Relaxed structures: ZrGe2O6

In ZrGe2O6, every Ge atom was replaced by Si or Sn. Each began in the structure of ZrGe2O6, and the atoms and the lattice relaxed within its symmetry.

ZrSi2O6 (P-31m), relaxed in LDA (GPAW):
{"group": "P-31m", "cell": {"a": 4.624, "c": 4.492}, "sites": [["O", "6k", 0, 0.3602, 0.2821], ["Si", "2d", "1/3", "2/3", 0.5], ["Zr", "1a", 0, 0, 0]]}

ZrSn2O6 (P-31m), relaxed in LDA (GPAW):
{"group": "P-31m", "cell": {"a": 5.216, "c": 4.503}, "sites": [["O", "6k", 0, 0.3348, 0.2574], ["Sn", "2d", "1/3", "2/3", 0.5], ["Zr", "1a", 0, 0, 0]]}

ZrSn2O6 (P-31m), held on the lattice of ZrGe2O6, relaxed in r2SCAN (VASP):
{"group": "P-31m", "cell": {"a": 4.879, "c": 4.58}, "sites": [["O", "6k", 0, 0.3404, 0.25], ["Sn", "2d", "1/3", "2/3", 0.5], ["Zr", "1a", 0, 0, 0]]}

ZrSn2O6 (P-31m), held on the lattice of ZrGe2O6, relaxed in PBEsol (VASP):
{"group": "P-31m", "cell": {"a": 4.883, "c": 4.571}, "sites": [["O", "6k", 0, 0.3405, 0.2481], ["Sn", "2d", "1/3", "2/3", 0.5], ["Zr", "1a", 0, 0, 0]]}

ZrSn2O6 (P-31m), held on the lattice of ZrGe2O6, relaxed in LDA (GPAW):
{"group": "P-31m", "cell": {"a": 4.846, "c": 4.52}, "sites": [["O", "6k", 0, 0.3399, 0.249], ["Sn", "2d", "1/3", "2/3", 0.5], ["Zr", "1a", 0, 0, 0]]}

ZrSn2O6 (P-31m), held on the lattice of ZrGe2O6, relaxed in OFR2 (VASP):
{"group": "P-31m", "cell": {"a": 4.884, "c": 4.568}, "sites": [["O", "6k", 0, 0.3411, 0.2479], ["Sn", "2d", "1/3", "2/3", 0.5], ["Zr", "1a", 0, 0, 0]]}
